Relaxed structures: I41/amd Sn(100) on P21/m HfSe3(101)

7 cells of Sn(100) on 3 of HfSe3(101), with [013] along [010]; the film is strained by +1.0% and −2.2% in the plane and +0.4% along its normal. The learned potential PET-MAD placed the film on the substrate, for up to three pairs of terminations. DFT then relaxed up to 6 Å on each side of the interface, with the rest of the substrate held and the rest of the film rigid, and the same atoms of each slab alone.

The interface (Hf30Se90Sn56), relaxed in r2SCAN+rVV10:
176
Lattice="-11.1691 0 0 -3.723 -11.5024 0 0 0 46.08" pbc="T T F"
Se -10.236 -5.861 6.907
Se -6.513 -5.861 6.907
Se -2.79 -5.861 6.907
Se -12.098 -2.934 7.17
Se -8.375 -2.934 7.17
Se -4.652 -2.934 7.17
Se -12.102 -11.022 8.106
Se -8.38 -11.022 8.106
Se -4.657 -11.022 8.106
Hf -10.24 -1.544 8.443
Hf -6.516 -1.544 8.443
Hf -2.793 -1.544 8.443
Se -10.24 -7.288 8.785
Se -6.517 -7.288 8.785
Se -2.794 -7.288 8.785
Hf -12.1 -5.285 8.806
Hf -8.377 -5.285 8.806
Hf -4.654 -5.285 8.806
Se -10.239 -3.731 10.042
Se -6.516 -3.731 10.042
Se -2.793 -3.731 10.042
Se -8.372 -0.605 10.204
Se -4.649 -0.605 10.204
Se -0.926 -0.605 10.204
Se -13.962 -9.045 11.394
Se -10.239 -9.045 11.394
Se -6.516 -9.045 11.394
Se -12.099 -6.079 11.619
Se -8.376 -6.079 11.619
Se -4.653 -6.079 11.619
Se -8.377 -2.459 12.74
Se -4.654 -2.459 12.74
Se -0.931 -2.459 12.74
Hf -10.238 -4.465 12.762
Hf -6.515 -4.465 12.762
Hf -2.792 -4.465 12.762
Se -13.961 -10.429 13.296
Se -10.238 -10.429 13.296
Se -6.515 -10.429 13.296
Hf -12.1 -8.422 13.274
Hf -8.377 -8.422 13.274
Hf -4.654 -8.422 13.274
Se -10.238 -6.813 14.403
Se -6.515 -6.813 14.403
Se -2.792 -6.813 14.403
Se -12.1 -3.843 14.657
Se -8.377 -3.843 14.657
Se -4.654 -3.843 14.657
Se -10.238 -0.631 15.78
Se -6.515 -0.631 15.78
Se -2.792 -0.631 15.78
Se -12.1 -9.164 16.034
Se -8.377 -9.164 16.034
Se -4.654 -9.164 16.034
Se -12.1 -5.547 17.141
Se -8.377 -5.547 17.141
Se -4.654 -5.547 17.141
Hf -10.238 -7.554 17.163
Hf -6.515 -7.554 17.163
Hf -2.792 -7.554 17.163
Se -10.238 -2.015 17.697
Se -6.515 -2.015 17.697
Se -2.792 -2.015 17.697
Hf -8.377 -0.009 17.675
Hf -4.654 -0.009 17.675
Hf -0.931 -0.009 17.675
Se -13.961 -9.901 18.804
Se -10.238 -9.901 18.804
Se -6.515 -9.901 18.804
Se -12.1 -6.932 19.058
Se -8.377 -6.932 19.058
Se -4.654 -6.932 19.058
Se -10.238 -3.719 20.181
Se -6.515 -3.719 20.181
Se -2.792 -3.719 20.181
Se -8.377 -0.75 20.435
Se -4.654 -0.75 20.435
Se -0.931 -0.75 20.435
Se -12.1 -8.636 21.542
Se -8.377 -8.636 21.542
Se -4.654 -8.636 21.542
Hf -13.961 -10.642 21.564
Hf -10.238 -10.642 21.564
Hf -6.515 -10.642 21.564
Se -10.238 -5.104 22.098
Se -6.515 -5.104 22.098
Se -2.792 -5.104 22.098
Hf -12.1 -3.097 22.076
Hf -8.377 -3.097 22.076
Hf -4.654 -3.097 22.076
Se -10.235 -1.47 23.206
Se -6.511 -1.472 23.215
Se -2.797 -1.474 23.213
Se -12.1 -10.024 23.454
Se -8.379 -10.025 23.455
Se -4.65 -10.029 23.453
Se -10.246 -6.758 24.492
Se -2.762 -6.766 24.535
Se -6.474 -7.024 24.662
Se -12.11 -3.797 24.836
Se -8.363 -3.794 24.81
Se -4.662 -3.816 24.854
Hf -10.245 -2.183 25.916
Hf -6.51 -2.182 25.933
Hf -2.783 -2.168 25.935
Se -0.929 -0.147 25.945
Se -8.366 -0.155 25.992
Se -4.653 -0.173 25.979
Hf -12.024 -6.225 26.325
Hf -8.446 -6.181 26.296
Hf -4.502 -6.215 26.331
Se -6.461 -8.095 26.82
Se -10.094 -7.969 27.422
Se -2.64 -8.043 27.373
Se -6.512 -4.641 27.522
Se -10.246 -4.513 27.534
Se -2.755 -4.532 27.559
Se -0.92 -1.59 27.847
Se -8.377 -1.632 27.856
Se -4.65 -1.599 27.895
Sn -9.261 -7.674 29.916
Sn -13.48 -8.381 29.985
Sn -7.371 -5.17 30.076
Sn -6.681 -9.192 30.285
Sn -3.195 -4.414 30.26
Sn -10.083 -3.744 30.382
Sn -3.938 -10.839 30.792
Sn -10.914 -10.031 30.768
Sn -4.856 -6.856 30.79
Sn -1.53 -1.989 30.846
Sn -8.654 -1.085 30.809
Sn -4.452 -0.203 30.823
Sn -11.771 -6.108 30.907
Sn -5.776 -2.817 30.883
Sn -7.623 -8.584 33.129
Sn -12.167 -9.217 33.438
Sn -8.983 -4.328 33.37
Sn -9.492 -10.865 33.522
Sn -5.058 -10.171 33.492
Sn -3.616 -7.612 33.46
Sn -10.256 -6.972 33.5
Sn -6.338 -5.949 33.464
Sn -1.871 -5.257 33.512
Sn -4.491 -3.649 33.5
Sn -11.553 -2.719 33.509
Sn -7.197 -1.976 33.518
Sn -3.082 -1.053 33.5
Sn -9.869 -0.3 33.544
Sn -3.965 -10.847 36.359
Sn -10.493 -10.273 36.356
Sn -6.625 -9.204 36.359
Sn -13.152 -8.63 36.356
Sn -9.284 -7.561 36.359
Sn -4.643 -6.987 36.356
Sn -11.943 -5.918 36.359
Sn -7.302 -5.344 36.356
Sn -3.433 -4.274 36.359
Sn -9.961 -3.701 36.356
Sn -6.093 -2.631 36.359
Sn -1.451 -2.057 36.356
Sn -8.752 -0.988 36.359
Sn -4.111 -0.414 36.356
Sn -9.482 -10.895 39.143
Sn -5.063 -10.18 39.122
Sn -12.142 -9.252 39.143
Sn -7.723 -8.537 39.122
Sn -3.632 -7.609 39.143
Sn -10.382 -6.894 39.122
Sn -6.291 -5.966 39.143
Sn -1.872 -5.25 39.122
Sn -8.95 -4.323 39.143
Sn -4.531 -3.607 39.122
Sn -11.61 -2.679 39.143
Sn -7.191 -1.964 39.122
Sn -3.1 -1.036 39.143
Sn -9.85 -0.321 39.122

The strained slab of I41/amd Sn(100) alone (Sn56), relaxed in r2SCAN+rVV10:
56
Lattice="-11.1691 0 0 -3.723 -11.5024 0 0 0 21.6" pbc="T T F"
Sn -3.779 -10.962 6.606
Sn -10.674 -10.15 6.62
Sn -6.438 -9.319 6.608
Sn -13.333 -8.507 6.621
Sn -9.098 -7.675 6.608
Sn -4.824 -6.864 6.622
Sn -11.757 -6.032 6.607
Sn -7.483 -5.221 6.622
Sn -3.247 -4.388 6.605
Sn -10.142 -3.577 6.623
Sn -5.906 -2.745 6.606
Sn -1.633 -1.934 6.622
Sn -8.565 -1.102 6.607
Sn -4.292 -0.29 6.621
Sn -4.955 -10.234 9.339
Sn -7.614 -8.59 9.34
Sn -10.274 -6.947 9.34
Sn -1.764 -5.304 9.339
Sn -4.423 -3.661 9.338
Sn -7.082 -2.018 9.338
Sn -9.741 -0.375 9.339
Sn -9.535 -10.856 9.36
Sn -12.194 -9.213 9.36
Sn -3.684 -7.57 9.36
Sn -6.343 -5.926 9.361
Sn -9.002 -4.283 9.361
Sn -11.662 -2.64 9.361
Sn -3.152 -0.997 9.36
Sn -3.968 -10.842 12.267
Sn -10.496 -10.268 12.264
Sn -6.627 -9.198 12.267
Sn -13.155 -8.624 12.264
Sn -9.287 -7.555 12.267
Sn -4.645 -6.981 12.264
Sn -11.946 -5.912 12.267
Sn -7.304 -5.338 12.264
Sn -3.436 -4.269 12.267
Sn -9.964 -3.695 12.264
Sn -6.095 -2.626 12.267
Sn -1.454 -2.052 12.264
Sn -8.755 -0.982 12.267
Sn -4.113 -0.408 12.264
Sn -5.066 -10.175 15.03
Sn -7.725 -8.531 15.03
Sn -10.385 -6.888 15.03
Sn -1.875 -5.245 15.03
Sn -4.534 -3.602 15.03
Sn -7.193 -1.958 15.03
Sn -9.853 -0.315 15.03
Sn -9.485 -10.89 15.051
Sn -12.144 -9.246 15.051
Sn -3.635 -7.603 15.051
Sn -6.294 -5.96 15.051
Sn -8.953 -4.317 15.051
Sn -11.613 -2.674 15.051
Sn -3.103 -1.03 15.051

The interface (Hf30Se90Sn56), relaxed in r2SCAN+rVV10:
176
Lattice="-11.1691 0 0 -3.723 -11.5024 0 0 0 50.4" pbc="T T F"
Se -10.238 -5.415 7.062
Se -6.515 -5.415 7.062
Se -2.792 -5.415 7.062
Se -10.24 -7.165 8.657
Se -6.517 -7.165 8.657
Se -2.794 -7.165 8.657
Hf -12.101 -5.199 9.082
Hf -8.378 -5.199 9.082
Hf -4.655 -5.199 9.082
Se -10.24 -3.557 10.023
Se -6.517 -3.557 10.023
Se -2.794 -3.557 10.023
Se -13.965 -8.999 11.325
Se -10.242 -8.999 11.325
Se -6.519 -8.999 11.325
Se -12.102 -6.076 11.643
Se -8.379 -6.076 11.643
Se -4.656 -6.076 11.643
Hf -10.242 -4.417 12.73
Hf -6.519 -4.417 12.73
Hf -2.796 -4.417 12.73
Se -8.384 -2.428 12.737
Se -4.661 -2.428 12.737
Se -0.938 -2.428 12.737
Se -13.958 -10.437 13.187
Se -10.235 -10.437 13.187
Se -6.511 -10.437 13.187
Hf -12.102 -8.426 13.234
Hf -8.379 -8.426 13.234
Hf -4.656 -8.426 13.234
Se -10.238 -6.813 14.367
Se -6.515 -6.813 14.367
Se -2.792 -6.813 14.367
Se -12.1 -3.843 14.621
Se -8.377 -3.843 14.621
Se -4.654 -3.843 14.621
Se -10.238 -0.631 15.744
Se -6.515 -0.631 15.744
Se -2.792 -0.631 15.744
Se -12.1 -9.164 15.998
Se -8.377 -9.164 15.998
Se -4.654 -9.164 15.998
Hf -10.238 -7.554 17.127
Hf -6.515 -7.554 17.127
Hf -2.792 -7.554 17.127
Se -12.1 -5.547 17.105
Se -8.377 -5.547 17.105
Se -4.654 -5.547 17.105
Hf -8.377 -0.009 17.639
Hf -4.654 -0.009 17.639
Hf -0.931 -0.009 17.639
Se -10.238 -2.015 17.661
Se -6.515 -2.015 17.661
Se -2.792 -2.015 17.661
Se -13.961 -9.901 18.768
Se -10.238 -9.901 18.768
Se -6.515 -9.901 18.768
Se -12.1 -6.932 19.022
Se -8.377 -6.932 19.022
Se -4.654 -6.932 19.022
Se -10.238 -3.719 20.145
Se -6.515 -3.719 20.145
Se -2.792 -3.719 20.145
Se -8.377 -0.75 20.399
Se -4.654 -0.75 20.399
Se -0.931 -0.75 20.399
Hf -13.961 -10.642 21.528
Hf -10.238 -10.642 21.528
Hf -6.515 -10.642 21.528
Se -12.1 -8.636 21.506
Se -8.377 -8.636 21.506
Se -4.654 -8.636 21.506
Hf -12.1 -3.097 22.04
Hf -8.377 -3.097 22.04
Hf -4.654 -3.097 22.04
Se -10.238 -5.104 22.062
Se -6.515 -5.104 22.062
Se -2.792 -5.104 22.062
Se -10.238 -1.487 23.169
Se -6.515 -1.487 23.169
Se -2.792 -1.487 23.169
Se -12.1 -10.02 23.423
Se -8.377 -10.02 23.423
Se -4.654 -10.02 23.423
Se -10.238 -6.808 24.546
Se -6.515 -6.808 24.546
Se -2.792 -6.808 24.546
Se -12.1 -3.838 24.8
Se -8.377 -3.838 24.8
Se -4.654 -3.838 24.8
Hf -10.238 -2.211 25.919
Se -4.654 -0.251 25.944
Hf -6.501 -2.224 25.957
Hf -2.808 -2.227 25.962
Se -8.368 -0.217 25.967
Se -0.939 -0.217 26.011
Se -6.526 -8.205 26.447
Se -2.79 -8.21 26.442
Hf -12.112 -6.223 26.438
Hf -8.367 -6.219 26.443
Hf -4.652 -6.202 26.399
Se -10.236 -8.193 26.468
Se -10.242 -4.557 27.51
Se -6.515 -4.587 27.532
Se -2.788 -4.585 27.54
Se -8.386 -1.651 27.849
Se -0.922 -1.689 27.861
Se -4.654 -1.642 27.912
Se -4.657 -7.081 29.004
Se -12.13 -7.064 29.169
Se -8.329 -7.097 29.221
Hf -10.215 -5.477 29.967
Hf -6.406 -5.408 30.148
Hf -2.943 -5.43 30.146
Se -8.341 -3.471 30.407
Se -4.639 -3.486 30.479
Se -12.079 -3.541 30.63
Se -4.689 -6.719 31.955
Se -12.148 -5.416 32.112
Se -8.323 -5.127 32.137
Sn -4.962 -5.859 34.432
Sn -6.114 -1.736 34.616
Sn -1.735 -1.011 34.668
Sn -8.712 -0.118 34.747
Sn -8.083 -10.824 34.802
Sn -3.916 -9.966 34.818
Sn -10.727 -9.192 34.83
Sn -13.388 -7.572 34.829
Sn -3.465 -3.382 34.789
Sn -10.26 -2.622 34.823
Sn -6.564 -8.309 34.884
Sn -11.927 -5.016 34.902
Sn -7.548 -4.302 34.887
Sn -9.286 -6.662 35.001
Sn -4.666 -2.679 37.447
Sn -7.26 -1.047 37.434
Sn -13.634 -10.906 37.544
Sn -3.886 -6.587 37.464
Sn -0.679 -1.669 37.479
Sn -9.703 -9.88 37.609
Sn -5.127 -9.258 37.565
Sn -12.342 -8.239 37.553
Sn -7.792 -7.613 37.587
Sn -9.184 -3.297 37.622
Sn -3.315 -0.036 37.559
Sn -10.489 -5.939 37.719
Sn -6.49 -4.981 37.731
Sn -2.014 -4.295 37.687
Sn -7.994 -10.934 40.48
Sn -4.126 -9.865 40.483
Sn -10.654 -9.291 40.48
Sn -6.785 -8.222 40.483
Sn -13.313 -7.648 40.48
Sn -9.444 -6.579 40.483
Sn -4.803 -6.005 40.48
Sn -12.104 -4.935 40.483
Sn -7.462 -4.361 40.48
Sn -3.594 -3.292 40.483
Sn -10.122 -2.718 40.48
Sn -6.253 -1.649 40.483
Sn -1.612 -1.075 40.48
Sn -8.913 -0.006 40.483
Sn -13.734 -10.841 43.246
Sn -5.224 -9.198 43.246
Sn -7.883 -7.554 43.246
Sn -10.543 -5.911 43.246
Sn -2.033 -4.268 43.246
Sn -4.692 -2.625 43.246
Sn -7.351 -0.982 43.246
Sn -9.643 -9.913 43.267
Sn -12.302 -8.27 43.267
Sn -3.793 -6.627 43.267
Sn -6.452 -4.983 43.267
Sn -9.111 -3.34 43.267
Sn -0.601 -1.697 43.267
Sn -3.261 -0.054 43.267
